Relaxed structures from a DFT study of the reaction CH4(g) + H* → CH3* + H2(g) (exchange with a surface group; the two bonds swap partners) at a surface C atom at a step's edge on H-covered 4H-SiC(0001) with bilayer steps

They can include metastable forms and reference structures, such as a clean host or a free molecule. Learned potentials proposed many of the starting structures, and made any amorphous part.

A slab (C81H66Si80), relaxed in r2SCAN+rVV10 with the first 96 atoms held:
227
Lattice="12.2996 0 0 0 21.3035 0 0 0 20" pbc="T T F"
H 0 1.775 6
H 3.075 1.775 6
H 6.15 1.775 6
H 9.225 1.775 6
H 1.537 4.438 6
H 4.612 4.438 6
H 7.687 4.438 6
H 10.762 4.438 6
H 0 7.101 6
H 3.075 7.101 6
H 6.15 7.101 6
H 9.225 7.101 6
H 1.537 9.764 6
H 4.612 9.764 6
H 7.687 9.764 6
H 10.762 9.764 6
H 0 12.427 6
H 3.075 12.427 6
H 6.15 12.427 6
H 9.225 12.427 6
H 1.537 15.09 6
H 4.612 15.09 6
H 7.687 15.09 6
H 10.762 15.09 6
H 0 17.753 6
H 3.075 17.753 6
H 6.15 17.753 6
H 9.225 17.753 6
H 1.537 20.416 6
H 4.612 20.416 6
H 7.687 20.416 6
H 10.762 20.416 6
C 0 1.775 7.08
C 3.075 1.775 7.08
C 6.15 1.775 7.08
C 9.225 1.775 7.08
C 1.537 4.438 7.08
C 4.612 4.438 7.08
C 7.687 4.438 7.08
C 10.762 4.438 7.08
C 0 7.101 7.08
C 3.075 7.101 7.08
C 6.15 7.101 7.08
C 9.225 7.101 7.08
C 1.537 9.764 7.08
C 4.612 9.764 7.08
C 7.687 9.764 7.08
C 10.762 9.764 7.08
C 0 12.427 7.08
C 3.075 12.427 7.08
C 6.15 12.427 7.08
C 9.225 12.427 7.08
C 1.537 15.09 7.08
C 4.612 15.09 7.08
C 7.687 15.09 7.08
C 10.762 15.09 7.08
C 0 17.753 7.08
C 3.075 17.753 7.08
C 6.15 17.753 7.08
C 9.225 17.753 7.08
C 1.537 20.416 7.08
C 4.612 20.416 7.08
C 7.687 20.416 7.08
C 10.762 20.416 7.08
Si 0 0 7.707
Si 3.075 0 7.707
Si 6.15 0 7.707
Si 9.225 0 7.707
Si 1.537 2.663 7.707
Si 4.612 2.663 7.707
Si 7.687 2.663 7.707
Si 10.762 2.663 7.707
Si 0 5.326 7.707
Si 3.075 5.326 7.707
Si 6.15 5.326 7.707
Si 9.225 5.326 7.707
Si 1.537 7.989 7.707
Si 4.612 7.989 7.707
Si 7.687 7.989 7.707
Si 10.762 7.989 7.707
Si 0 10.652 7.707
Si 3.075 10.652 7.707
Si 6.15 10.652 7.707
Si 9.225 10.652 7.707
Si 1.537 13.315 7.707
Si 4.612 13.315 7.707
Si 7.687 13.315 7.707
Si 10.762 13.315 7.707
Si 0 15.978 7.707
Si 3.075 15.978 7.707
Si 6.15 15.978 7.707
Si 9.225 15.978 7.707
Si 1.537 18.641 7.707
Si 4.612 18.641 7.707
Si 7.687 18.641 7.707
Si 10.762 18.641 7.707
C 0 0.004 9.545
C 3.075 0.003 9.546
C 6.15 0.003 9.546
C 9.225 0.004 9.545
C 1.538 2.646 9.578
C 4.612 2.645 9.577
C 7.687 2.646 9.578
C 10.762 2.647 9.578
C 0 5.295 9.601
C 3.076 5.294 9.598
C 6.149 5.293 9.598
C 9.225 5.294 9.601
C 1.539 7.967 9.603
C 4.613 7.985 9.623
C 7.687 7.967 9.603
C 10.762 7.966 9.603
C 0.001 10.643 9.611
C 9.224 10.643 9.611
C 3.075 10.652 9.622
C 6.15 10.652 9.622
C 1.527 13.329 9.58
C 4.612 13.325 9.592
C 7.696 13.328 9.582
C 10.762 13.32 9.596
C 3.074 15.995 9.6
C 6.15 15.995 9.6
C 9.226 15.996 9.6
C 12.298 15.997 9.6
C 1.537 18.676 9.649
C 4.612 18.675 9.649
C 7.688 18.676 9.649
C 10.762 18.676 9.649
Si 0 1.753 10.172
Si 3.075 1.752 10.171
Si 6.15 1.752 10.171
Si 9.225 1.753 10.172
Si 1.538 4.397 10.228
Si 4.613 4.395 10.227
Si 7.687 4.396 10.228
Si 10.762 4.398 10.23
Si 0.001 7.064 10.234
Si 3.076 7.062 10.231
Si 6.149 7.062 10.231
Si 9.225 7.064 10.233
Si 1.54 9.743 10.25
Si 7.686 9.742 10.249
Si 10.762 9.743 10.245
Si 0 12.429 10.203
Si 3.061 12.447 10.19
Si 6.162 12.446 10.192
Si 9.224 12.429 10.204
Si 1.534 15.102 10.21
Si 4.612 15.103 10.214
Si 7.69 15.102 10.21
Si 10.762 15.101 10.214
Si -0.001 17.772 10.244
Si 3.074 17.771 10.244
Si 6.15 17.771 10.244
Si 9.225 17.772 10.244
Si 4.614 9.771 10.301
Si 1.537 20.494 10.256
Si 4.612 20.494 10.256
Si 7.688 20.494 10.256
Si 10.762 20.494 10.256
H 0.011 12.466 11.695
H 6.216 12.549 11.669
H 9.214 12.466 11.696
H 2.997 12.555 11.667
H 1.534 15.085 11.7
H 4.612 15.092 11.704
H 7.69 15.086 11.701
H 10.762 15.093 11.704
H 0 17.736 11.736
H 3.074 17.736 11.736
H 6.15 17.736 11.736
H 9.225 17.737 11.736
C -0.001 1.58 12.047
C 3.074 1.579 12.047
C 6.151 1.579 12.047
C 9.226 1.58 12.047
C 1.536 4.281 12.115
C 4.613 4.278 12.114
C 7.69 4.28 12.115
C 10.763 4.286 12.117
C 0 6.984 12.121
C 3.072 6.961 12.111
C 6.155 6.959 12.112
C 9.226 6.983 12.121
C 1.545 9.618 12.125
C 7.681 9.616 12.124
C 10.763 9.629 12.121
C 4.615 9.647 12.214
Si 1.537 0.512 12.346
Si 4.612 0.512 12.346
Si 7.688 0.512 12.346
Si 10.763 0.511 12.345
H 10.762 10.642 12.547
H 1.554 10.628 12.558
H 7.677 10.626 12.558
Si -0.001 3.354 12.718
Si 3.074 3.353 12.717
Si 6.151 3.353 12.718
Si 9.227 3.354 12.718
Si 1.534 6.069 12.731
Si 4.613 6.065 12.729
Si 7.692 6.068 12.731
Si 10.763 6.078 12.734
Si 3.073 8.719 12.752
Si 6.155 8.716 12.753
Si 0.001 8.76 12.752
Si 9.225 8.759 12.752
H 3.794 11.571 12.984
H 5.537 11.487 13.063
C 4.628 10.895 13.155
H 1.537 21.194 13.696
H 4.612 21.194 13.697
H 7.688 21.194 13.697
H 10.763 21.192 13.696
H 0 3.344 14.208
H 3.074 3.344 14.208
H 6.151 3.344 14.208
H 9.225 3.343 14.208
H 1.538 6.08 14.223
H 4.613 6.084 14.22
H 7.689 6.079 14.223
H 10.763 6.086 14.225
H 3.056 8.704 14.244
H 6.172 8.704 14.244
H 9.228 8.763 14.242
H 12.297 8.764 14.242
H 4.568 10.564 14.196

A slab (C81H68Si80), relaxed in r2SCAN+rVV10 with the first 96 atoms held:
229
Lattice="12.2996 0 0 0 21.3035 0 0 0 22.5" pbc="T T F"
H 0 1.775 6
H 3.075 1.775 6
H 6.15 1.775 6
H 9.225 1.775 6
H 1.537 4.438 6
H 4.612 4.438 6
H 7.687 4.438 6
H 10.762 4.438 6
H 0 7.101 6
H 3.075 7.101 6
H 6.15 7.101 6
H 9.225 7.101 6
H 1.537 9.764 6
H 4.612 9.764 6
H 7.687 9.764 6
H 10.762 9.764 6
H 0 12.427 6
H 3.075 12.427 6
H 6.15 12.427 6
H 9.225 12.427 6
H 1.537 15.09 6
H 4.612 15.09 6
H 7.687 15.09 6
H 10.762 15.09 6
H 0 17.753 6
H 3.075 17.753 6
H 6.15 17.753 6
H 9.225 17.753 6
H 1.537 20.416 6
H 4.612 20.416 6
H 7.687 20.416 6
H 10.762 20.416 6
C 0 1.775 7.08
C 3.075 1.775 7.08
C 6.15 1.775 7.08
C 9.225 1.775 7.08
C 1.537 4.438 7.08
C 4.612 4.438 7.08
C 7.687 4.438 7.08
C 10.762 4.438 7.08
C 0 7.101 7.08
C 3.075 7.101 7.08
C 6.15 7.101 7.08
C 9.225 7.101 7.08
C 1.537 9.764 7.08
C 4.612 9.764 7.08
C 7.687 9.764 7.08
C 10.762 9.764 7.08
C 0 12.427 7.08
C 3.075 12.427 7.08
C 6.15 12.427 7.08
C 9.225 12.427 7.08
C 1.537 15.09 7.08
C 4.612 15.09 7.08
C 7.687 15.09 7.08
C 10.762 15.09 7.08
C 0 17.753 7.08
C 3.075 17.753 7.08
C 6.15 17.753 7.08
C 9.225 17.753 7.08
C 1.537 20.416 7.08
C 4.612 20.416 7.08
C 7.687 20.416 7.08
C 10.762 20.416 7.08
Si 0 0 7.707
Si 3.075 0 7.707
Si 6.15 0 7.707
Si 9.225 0 7.707
Si 1.537 2.663 7.707
Si 4.612 2.663 7.707
Si 7.687 2.663 7.707
Si 10.762 2.663 7.707
Si 0 5.326 7.707
Si 3.075 5.326 7.707
Si 6.15 5.326 7.707
Si 9.225 5.326 7.707
Si 1.537 7.989 7.707
Si 4.612 7.989 7.707
Si 7.687 7.989 7.707
Si 10.762 7.989 7.707
Si 0 10.652 7.707
Si 3.075 10.652 7.707
Si 6.15 10.652 7.707
Si 9.225 10.652 7.707
Si 1.537 13.315 7.707
Si 4.612 13.315 7.707
Si 7.687 13.315 7.707
Si 10.762 13.315 7.707
Si 0 15.978 7.707
Si 3.075 15.978 7.707
Si 6.15 15.978 7.707
Si 9.225 15.978 7.707
Si 1.537 18.641 7.707
Si 4.612 18.641 7.707
Si 7.687 18.641 7.707
Si 10.762 18.641 7.707
C 0 0.007 9.546
C 3.075 0.007 9.546
C 6.15 0.007 9.546
C 9.225 0.006 9.546
C 4.612 2.65 9.578
C 7.687 2.65 9.578
C 10.762 2.65 9.579
C 1.538 2.65 9.578
C 0 5.298 9.601
C 3.075 5.298 9.601
C 6.15 5.298 9.601
C 9.225 5.298 9.601
C 1.538 7.969 9.603
C 4.612 7.968 9.602
C 7.687 7.969 9.603
C 10.762 7.969 9.603
C 0 10.644 9.609
C 3.075 10.644 9.608
C 6.15 10.644 9.608
C 9.225 10.644 9.609
C 1.538 13.32 9.596
C 4.612 13.321 9.595
C 7.687 13.321 9.595
C 10.762 13.321 9.596
C 0 15.995 9.6
C 3.075 15.995 9.6
C 6.15 15.994 9.601
C 9.224 15.994 9.6
C 1.537 18.677 9.65
C 4.612 18.677 9.65
C 7.687 18.677 9.65
C 10.762 18.677 9.65
Si 0 1.757 10.172
Si 3.075 1.757 10.172
Si 6.15 1.757 10.172
Si 9.225 1.757 10.172
Si 1.538 4.401 10.23
Si 4.612 4.401 10.23
Si 7.687 4.401 10.23
Si 10.762 4.401 10.23
Si 0 7.067 10.234
Si 3.075 7.067 10.234
Si 6.15 7.067 10.234
Si 9.225 7.067 10.234
Si 1.538 9.745 10.244
Si 4.613 9.744 10.242
Si 7.687 9.745 10.244
Si 10.762 9.745 10.244
Si 0 12.428 10.206
Si 3.075 12.428 10.206
Si 6.15 12.428 10.206
Si 9.224 12.428 10.206
Si 1.538 15.1 10.214
Si 4.613 15.1 10.214
Si 7.687 15.1 10.215
Si 10.762 15.1 10.214
Si 0 17.772 10.245
Si 3.075 17.772 10.245
Si 6.15 17.772 10.245
Si 9.225 17.772 10.245
Si 1.538 20.497 10.258
Si 4.612 20.497 10.258
Si 7.687 20.497 10.258
Si 10.762 20.497 10.257
H 0 12.463 11.698
H 3.076 12.462 11.699
H 6.15 12.462 11.697
H 9.223 12.463 11.698
H 1.537 15.092 11.705
H 4.613 15.091 11.705
H 7.687 15.091 11.705
H 10.762 15.093 11.704
H 0 17.735 11.737
H 3.075 17.735 11.736
H 6.15 17.735 11.736
H 9.224 17.735 11.736
C 0 1.589 12.048
C 3.075 1.589 12.048
C 6.15 1.589 12.048
C 9.225 1.589 12.048
C 1.537 4.295 12.117
C 4.612 4.295 12.117
C 7.687 4.296 12.117
C 10.762 4.296 12.117
C 0 6.994 12.121
C 3.075 6.994 12.122
C 6.15 6.995 12.121
C 9.225 6.994 12.121
C 1.538 9.638 12.119
C 4.612 9.637 12.116
C 7.687 9.638 12.119
C 10.762 9.637 12.119
Si 1.537 0.521 12.347
Si 4.612 0.521 12.347
Si 7.687 0.521 12.347
Si 10.762 0.521 12.347
H 1.539 10.652 12.542
H 4.613 10.652 12.537
H 7.689 10.654 12.54
H 10.762 10.652 12.541
Si 0 3.365 12.719
Si 3.075 3.365 12.719
Si 6.15 3.365 12.719
Si 9.225 3.365 12.719
Si 1.538 6.087 12.734
Si 4.613 6.088 12.734
Si 7.687 6.088 12.734
Si 10.762 6.088 12.734
Si 3.076 8.773 12.749
Si 6.148 8.773 12.75
Si 0 8.771 12.75
Si 9.225 8.771 12.751
H 1.537 21.204 13.698
H 4.612 21.204 13.699
H 7.687 21.205 13.699
H 10.763 21.202 13.698
H 4.463 12.655 14.119
H 0 3.352 14.209
H 3.075 3.352 14.209
H 6.15 3.353 14.21
H 9.224 3.352 14.21
H 1.538 6.095 14.226
H 4.613 6.095 14.226
H 7.687 6.096 14.226
H 10.762 6.095 14.226
H 0 8.775 14.241
H 3.078 8.777 14.24
H 6.148 8.772 14.24
H 9.224 8.775 14.241
H 6.084 11.939 14.247
C 5.147 12.115 14.772
H 4.707 11.162 15.063
H 5.342 12.71 15.661

A slab (C81H66Si80), relaxed in r2SCAN+rVV10 with the first 96 atoms held:
227
Lattice="12.2996 0 0 0 21.3035 0 0 0 22.5" pbc="T T F"
H 0 1.775 6
H 3.075 1.775 6
H 6.15 1.775 6
H 9.225 1.775 6
H 1.537 4.438 6
H 4.612 4.438 6
H 7.687 4.438 6
H 10.762 4.438 6
H 0 7.101 6
H 3.075 7.101 6
H 6.15 7.101 6
H 9.225 7.101 6
H 1.537 9.764 6
H 4.612 9.764 6
H 7.687 9.764 6
H 10.762 9.764 6
H 0 12.427 6
H 3.075 12.427 6
H 6.15 12.427 6
H 9.225 12.427 6
H 1.537 15.09 6
H 4.612 15.09 6
H 7.687 15.09 6
H 10.762 15.09 6
H 0 17.753 6
H 3.075 17.753 6
H 6.15 17.753 6
H 9.225 17.753 6
H 1.537 20.416 6
H 4.612 20.416 6
H 7.687 20.416 6
H 10.762 20.416 6
C 0 1.775 7.08
C 3.075 1.775 7.08
C 6.15 1.775 7.08
C 9.225 1.775 7.08
C 1.537 4.438 7.08
C 4.612 4.438 7.08
C 7.687 4.438 7.08
C 10.762 4.438 7.08
C 0 7.101 7.08
C 3.075 7.101 7.08
C 6.15 7.101 7.08
C 9.225 7.101 7.08
C 1.537 9.764 7.08
C 4.612 9.764 7.08
C 7.687 9.764 7.08
C 10.762 9.764 7.08
C 0 12.427 7.08
C 3.075 12.427 7.08
C 6.15 12.427 7.08
C 9.225 12.427 7.08
C 1.537 15.09 7.08
C 4.612 15.09 7.08
C 7.687 15.09 7.08
C 10.762 15.09 7.08
C 0 17.753 7.08
C 3.075 17.753 7.08
C 6.15 17.753 7.08
C 9.225 17.753 7.08
C 1.537 20.416 7.08
C 4.612 20.416 7.08
C 7.687 20.416 7.08
C 10.762 20.416 7.08
Si 0 0 7.707
Si 3.075 0 7.707
Si 6.15 0 7.707
Si 9.225 0 7.707
Si 1.537 2.663 7.707
Si 4.612 2.663 7.707
Si 7.687 2.663 7.707
Si 10.762 2.663 7.707
Si 0 5.326 7.707
Si 3.075 5.326 7.707
Si 6.15 5.326 7.707
Si 9.225 5.326 7.707
Si 1.537 7.989 7.707
Si 4.612 7.989 7.707
Si 7.687 7.989 7.707
Si 10.762 7.989 7.707
Si 0 10.652 7.707
Si 3.075 10.652 7.707
Si 6.15 10.652 7.707
Si 9.225 10.652 7.707
Si 1.537 13.315 7.707
Si 4.612 13.315 7.707
Si 7.687 13.315 7.707
Si 10.762 13.315 7.707
Si 0 15.978 7.707
Si 3.075 15.978 7.707
Si 6.15 15.978 7.707
Si 9.225 15.978 7.707
Si 1.537 18.641 7.707
Si 4.612 18.641 7.707
Si 7.687 18.641 7.707
Si 10.762 18.641 7.707
C 0 0.004 9.545
C 3.075 0.003 9.546
C 6.15 0.003 9.546
C 9.225 0.004 9.545
C 1.538 2.646 9.578
C 4.612 2.645 9.577
C 7.687 2.646 9.578
C 10.762 2.647 9.578
C 0 5.295 9.601
C 3.076 5.294 9.598
C 6.149 5.293 9.598
C 9.225 5.294 9.601
C 1.539 7.967 9.603
C 4.613 7.985 9.623
C 7.687 7.967 9.603
C 10.762 7.966 9.603
C 0.001 10.643 9.611
C 9.224 10.643 9.611
C 3.075 10.652 9.622
C 6.15 10.652 9.622
C 1.527 13.329 9.58
C 4.612 13.325 9.592
C 7.696 13.328 9.582
C 10.762 13.32 9.596
C 3.074 15.995 9.6
C 6.15 15.995 9.6
C 9.226 15.996 9.6
C 12.298 15.997 9.6
C 1.537 18.676 9.649
C 4.612 18.675 9.649
C 7.688 18.676 9.649
C 10.762 18.676 9.649
Si 0 1.753 10.172
Si 3.075 1.752 10.171
Si 6.15 1.752 10.171
Si 9.225 1.753 10.172
Si 1.538 4.397 10.228
Si 4.613 4.395 10.227
Si 7.687 4.396 10.228
Si 10.762 4.398 10.23
Si 0.001 7.064 10.234
Si 3.076 7.062 10.231
Si 6.149 7.062 10.231
Si 9.225 7.064 10.233
Si 1.54 9.743 10.25
Si 7.686 9.742 10.249
Si 10.762 9.743 10.245
Si 0 12.429 10.203
Si 3.061 12.447 10.19
Si 6.162 12.446 10.192
Si 9.224 12.429 10.203
Si 1.534 15.102 10.21
Si 4.612 15.103 10.214
Si 7.69 15.102 10.21
Si 10.762 15.101 10.214
Si -0.001 17.772 10.244
Si 3.074 17.771 10.244
Si 6.15 17.771 10.244
Si 9.225 17.772 10.244
Si 4.614 9.771 10.301
Si 1.537 20.494 10.256
Si 4.612 20.494 10.256
Si 7.688 20.494 10.256
Si 10.762 20.494 10.256
H 0.011 12.466 11.695
H 6.216 12.549 11.669
H 9.214 12.466 11.696
H 2.997 12.555 11.667
H 1.534 15.085 11.7
H 4.612 15.092 11.704
H 7.69 15.086 11.701
H 10.762 15.093 11.704
H 0 17.736 11.736
H 3.074 17.736 11.736
H 6.15 17.736 11.736
H 9.225 17.737 11.736
C -0.001 1.58 12.047
C 3.074 1.579 12.047
C 6.151 1.579 12.047
C 9.226 1.58 12.047
C 1.536 4.281 12.115
C 4.613 4.278 12.114
C 7.69 4.28 12.115
C 10.763 4.286 12.117
C 0 6.984 12.121
C 3.072 6.961 12.111
C 6.155 6.959 12.112
C 9.226 6.983 12.121
C 1.545 9.618 12.125
C 7.681 9.616 12.124
C 10.763 9.629 12.121
C 4.615 9.647 12.214
Si 1.537 0.512 12.346
Si 4.612 0.512 12.346
Si 7.688 0.512 12.346
Si 10.763 0.511 12.345
H 10.762 10.642 12.547
H 1.554 10.628 12.558
H 7.677 10.626 12.558
Si -0.001 3.354 12.718
Si 3.074 3.353 12.717
Si 6.151 3.353 12.718
Si 9.227 3.354 12.718
Si 1.534 6.069 12.731
Si 4.613 6.065 12.729
Si 7.692 6.068 12.731
Si 10.763 6.078 12.734
Si 3.073 8.719 12.752
Si 6.155 8.716 12.753
Si 0.001 8.76 12.752
Si 9.225 8.759 12.752
H 3.794 11.571 12.984
H 5.537 11.487 13.063
C 4.628 10.895 13.155
H 1.537 21.194 13.696
H 4.612 21.194 13.697
H 7.688 21.194 13.697
H 10.763 21.192 13.696
H 0 3.344 14.208
H 3.074 3.344 14.208
H 6.151 3.344 14.208
H 9.225 3.343 14.208
H 1.538 6.08 14.223
H 4.613 6.084 14.22
H 7.689 6.079 14.223
H 10.763 6.086 14.225
H 3.056 8.704 14.244
H 6.172 8.704 14.244
H 9.228 8.763 14.242
H 12.297 8.764 14.242
H 4.568 10.564 14.196
